Relaxed structures: Fm-3m KI(100) on Fd-3m Si(100)

5 cells of KI(100) on 9 of Si(100), with [031] along [011]; the film is strained by +3.9% and +3.9% in the plane and −0.8% along its normal. The learned potential PET-MAD placed the film on the substrate, for up to three pairs of terminations. DFT then relaxed up to 6 Å on each side of the interface, with the rest of the substrate held and the rest of the film rigid, and the same atoms of each slab alone.

The interface (18 H, 30 I, 30 K and 153 Si atoms), relaxed in r2SCAN+rVV10:
231
Lattice="11.5209 0 0 0 11.5209 0 0 0 57.6" pbc="T T F"
H 1.923 1.66 7.212
H 5.763 1.66 7.212
H 9.603 1.66 7.212
H 1.923 5.5 7.212
H 5.763 5.5 7.212
H 9.603 5.5 7.212
H 1.923 9.34 7.212
H 5.763 9.34 7.212
H 9.603 9.34 7.212
H 1.915 3.691 8.362
H 5.755 3.691 8.362
H 9.595 3.691 8.362
H 1.915 7.531 8.362
H 5.755 7.531 8.362
H 9.595 7.531 8.362
H 1.915 11.371 8.362
H 5.755 11.371 8.362
H 9.595 11.371 8.362
Si 1.92 2.223 8.586
Si 5.76 2.223 8.586
Si 9.6 2.223 8.586
Si 1.92 6.063 8.586
Si 5.76 6.063 8.586
Si 9.6 6.063 8.586
Si 1.92 9.904 8.586
Si 5.76 9.904 8.586
Si 9.6 9.904 8.586
Si 3.839 1.896 9.877
Si 7.679 1.896 9.877
Si 11.52 1.896 9.877
Si 3.839 5.736 9.877
Si 7.679 5.736 9.877
Si 11.52 5.736 9.877
Si 3.839 9.576 9.877
Si 7.679 9.576 9.877
Si 11.52 9.576 9.877
Si 0 3.818 11.234
Si 3.841 3.818 11.234
Si 7.681 3.818 11.234
Si 0 7.658 11.234
Si 3.841 7.658 11.234
Si 7.681 7.658 11.234
Si 0 11.498 11.234
Si 3.841 11.498 11.234
Si 7.681 11.498 11.234
Si 1.92 0.002 12.59
Si 5.76 0.002 12.59
Si 9.6 0.002 12.59
Si 1.92 3.842 12.59
Si 5.76 3.842 12.59
Si 9.6 3.842 12.59
Si 1.92 7.683 12.59
Si 5.76 7.683 12.59
Si 9.6 7.683 12.59
Si 1.92 1.92 13.944
Si 5.76 1.92 13.944
Si 9.601 1.92 13.944
Si 1.92 5.76 13.944
Si 5.76 5.76 13.944
Si 9.601 5.76 13.944
Si 1.92 9.601 13.944
Si 5.76 9.601 13.944
Si 9.601 9.601 13.944
Si 0 1.92 15.302
Si 3.84 1.92 15.302
Si 7.681 1.92 15.302
Si 0 5.76 15.302
Si 3.84 5.76 15.302
Si 7.681 5.76 15.302
Si 0 9.601 15.302
Si 3.84 9.601 15.302
Si 7.681 9.601 15.302
Si 0 0 16.66
Si 3.84 0 16.66
Si 7.681 0 16.66
Si 0 3.84 16.66
Si 3.84 3.84 16.66
Si 7.681 3.84 16.66
Si 0 7.681 16.66
Si 3.84 7.681 16.66
Si 7.681 7.681 16.66
Si 1.92 0 18.018
Si 5.76 0 18.018
Si 9.601 0 18.018
Si 1.92 3.84 18.018
Si 5.76 3.84 18.018
Si 9.601 3.84 18.018
Si 1.92 7.681 18.018
Si 5.76 7.681 18.018
Si 9.601 7.681 18.018
Si 1.92 1.92 19.375
Si 5.76 1.92 19.375
Si 9.601 1.92 19.375
Si 1.92 5.76 19.375
Si 5.76 5.76 19.375
Si 9.601 5.76 19.375
Si 1.92 9.601 19.375
Si 5.76 9.601 19.375
Si 9.601 9.601 19.375
Si 0 1.92 20.733
Si 3.84 1.92 20.733
Si 7.681 1.92 20.733
Si 0 5.76 20.733
Si 3.84 5.76 20.733
Si 7.681 5.76 20.733
Si 0 9.601 20.733
Si 3.84 9.601 20.733
Si 7.681 9.601 20.733
Si 0 0 22.091
Si 3.84 0 22.091
Si 7.681 0 22.091
Si 0 3.84 22.091
Si 3.84 3.84 22.091
Si 7.681 3.84 22.091
Si 0 7.681 22.091
Si 3.84 7.681 22.091
Si 7.681 7.681 22.091
Si 1.92 0 23.449
Si 5.76 0 23.449
Si 9.601 0 23.449
Si 1.92 3.84 23.449
Si 5.76 3.84 23.449
Si 9.601 3.84 23.449
Si 1.92 7.681 23.449
Si 5.76 7.681 23.449
Si 9.601 7.681 23.449
Si 1.92 1.92 24.806
Si 5.76 1.92 24.806
Si 9.601 1.92 24.806
Si 1.92 5.76 24.806
Si 5.76 5.76 24.806
Si 9.601 5.76 24.806
Si 1.92 9.601 24.806
Si 5.76 9.601 24.806
Si 9.601 9.601 24.806
Si 7.681 1.917 26.101
Si 7.69 5.704 26.142
Si 11.516 5.815 26.148
Si 7.682 9.647 26.146
Si 3.843 1.919 26.197
Si 11.518 1.918 26.189
Si 3.848 5.767 26.214
Si 3.842 9.6 26.206
Si 11.504 9.552 26.166
Si 7.693 7.672 27.407
Si 7.693 0.075 27.527
Si 7.726 3.757 27.525
Si 0.021 3.913 27.475
Si 0.004 11.459 27.507
Si 3.809 0.001 27.586
Si 3.828 3.835 27.582
Si 0.016 7.672 27.611
Si 3.825 7.69 27.615
Si 5.77 0.015 28.917
Si 9.639 0.094 28.934
Si 5.764 3.701 28.942
Si 1.883 3.884 28.91
Si 9.646 3.918 28.881
Si 9.539 7.563 28.893
Si 5.831 7.758 28.885
Si 1.851 11.485 28.932
Si 1.919 7.692 29.044
Si 6.732 5.73 29.574
Si 8.676 9.596 29.599
Si 10.556 2.037 30
Si 6.641 1.82 30.106
Si 1.391 1.941 30.14
Si 6.416 9.644 30.194
Si 1.316 5.736 30.253
Si 8.986 5.71 30.269
Si 2.434 9.645 30.307
I 3.134 5.491 32.424
I 0.481 9.766 32.361
I 9.889 2.48 32.663
K 6.657 4.205 32.772
K 10.915 6.396 32.892
K 4.412 8.859 32.854
K 8.381 10.899 32.857
I 5.237 0.986 32.987
K 1.884 1.563 33.2
I 7.598 7.542 33.304
K 3.065 5.329 36.282
K 0.669 9.848 36.331
K 5.342 0.72 36.431
K 9.894 2.963 36.398
I 6.486 4.138 36.38
I 11.131 6.377 36.39
I 4.093 8.807 36.383
I 8.806 11.068 36.385
I 1.817 1.857 36.515
K 7.611 7.603 36.56
I 5.319 0.687 39.895
K 1.863 1.839 39.895
I 9.927 2.991 39.895
K 6.471 4.143 39.895
I 3.015 5.295 39.895
K 11.079 6.447 39.895
I 7.623 7.599 39.895
K 4.167 8.751 39.895
I 0.711 9.903 39.895
K 8.775 11.056 39.895
K 5.319 0.687 43.375
I 1.863 1.839 43.375
K 9.927 2.991 43.375
I 6.471 4.143 43.375
K 3.015 5.295 43.375
I 11.079 6.447 43.375
K 7.623 7.599 43.375
I 4.167 8.751 43.375
K 0.711 9.903 43.375
I 8.775 11.056 43.375
I 5.313 0.683 46.85
I 9.922 2.988 46.85
I 3.009 5.292 46.85
I 7.618 7.596 46.85
I 0.705 9.9 46.85
K 1.875 1.846 46.866
K 6.484 4.15 46.866
K 11.092 6.454 46.866
K 4.179 8.759 46.866
K 8.788 11.063 46.866
K 5.322 0.686 50.305
K 9.93 2.99 50.305
K 3.018 5.294 50.305
K 7.626 7.598 50.305
K 0.714 9.902 50.305
I 1.865 1.835 50.352
I 6.473 4.139 50.352
I 11.081 6.444 50.352
I 4.169 8.748 50.352
I 8.777 11.052 50.352

The strained slab of Fm-3m KI(100) alone (30 I and 30 K atoms), relaxed in r2SCAN+rVV10:
60
Lattice="11.5209 0 0 0 11.5209 0 0 0 30.72" pbc="T T F"
I 5.334 0.689 6.644
I 9.946 3.002 6.641
I 7.637 7.607 6.642
I 0.727 9.914 6.644
K 1.889 1.844 6.704
K 6.493 4.151 6.704
I 3.035 5.299 6.65
K 11.104 6.453 6.703
K 4.191 8.764 6.706
K 8.777 11.057 6.707
K 5.339 0.697 10.13
I 1.881 1.849 10.149
K 9.949 2.999 10.124
I 6.487 4.15 10.148
K 3.031 5.303 10.129
I 11.096 6.46 10.148
K 7.644 7.606 10.13
I 4.185 8.76 10.149
K 0.733 9.916 10.123
I 8.791 11.066 10.148
I 5.335 0.701 13.623
K 1.879 1.853 13.623
I 9.944 3.005 13.623
K 6.487 4.157 13.623
I 3.031 5.309 13.623
K 11.096 6.461 13.623
I 7.639 7.614 13.623
K 4.183 8.766 13.623
I 0.727 9.918 13.623
K 8.791 11.07 13.623
K 5.335 0.701 17.102
I 1.879 1.853 17.102
K 9.944 3.005 17.102
I 6.487 4.157 17.102
K 3.031 5.309 17.102
I 11.096 6.461 17.102
K 7.639 7.614 17.102
I 4.183 8.766 17.102
K 0.727 9.918 17.102
I 8.791 11.07 17.102
I 5.33 0.698 20.577
K 1.891 1.86 20.593
I 9.938 3.002 20.577
K 6.5 4.165 20.593
I 3.025 5.306 20.577
K 11.108 6.469 20.593
I 7.634 7.61 20.577
K 4.196 8.773 20.593
I 0.721 9.915 20.577
K 8.804 11.077 20.593
K 5.338 0.7 24.032
K 9.947 3.004 24.032
K 3.034 5.308 24.032
K 7.642 7.612 24.032
K 0.73 9.917 24.032
I 1.881 1.85 24.079
I 6.489 4.154 24.079
I 11.097 6.458 24.079
I 4.185 8.762 24.079
I 8.793 11.066 24.079
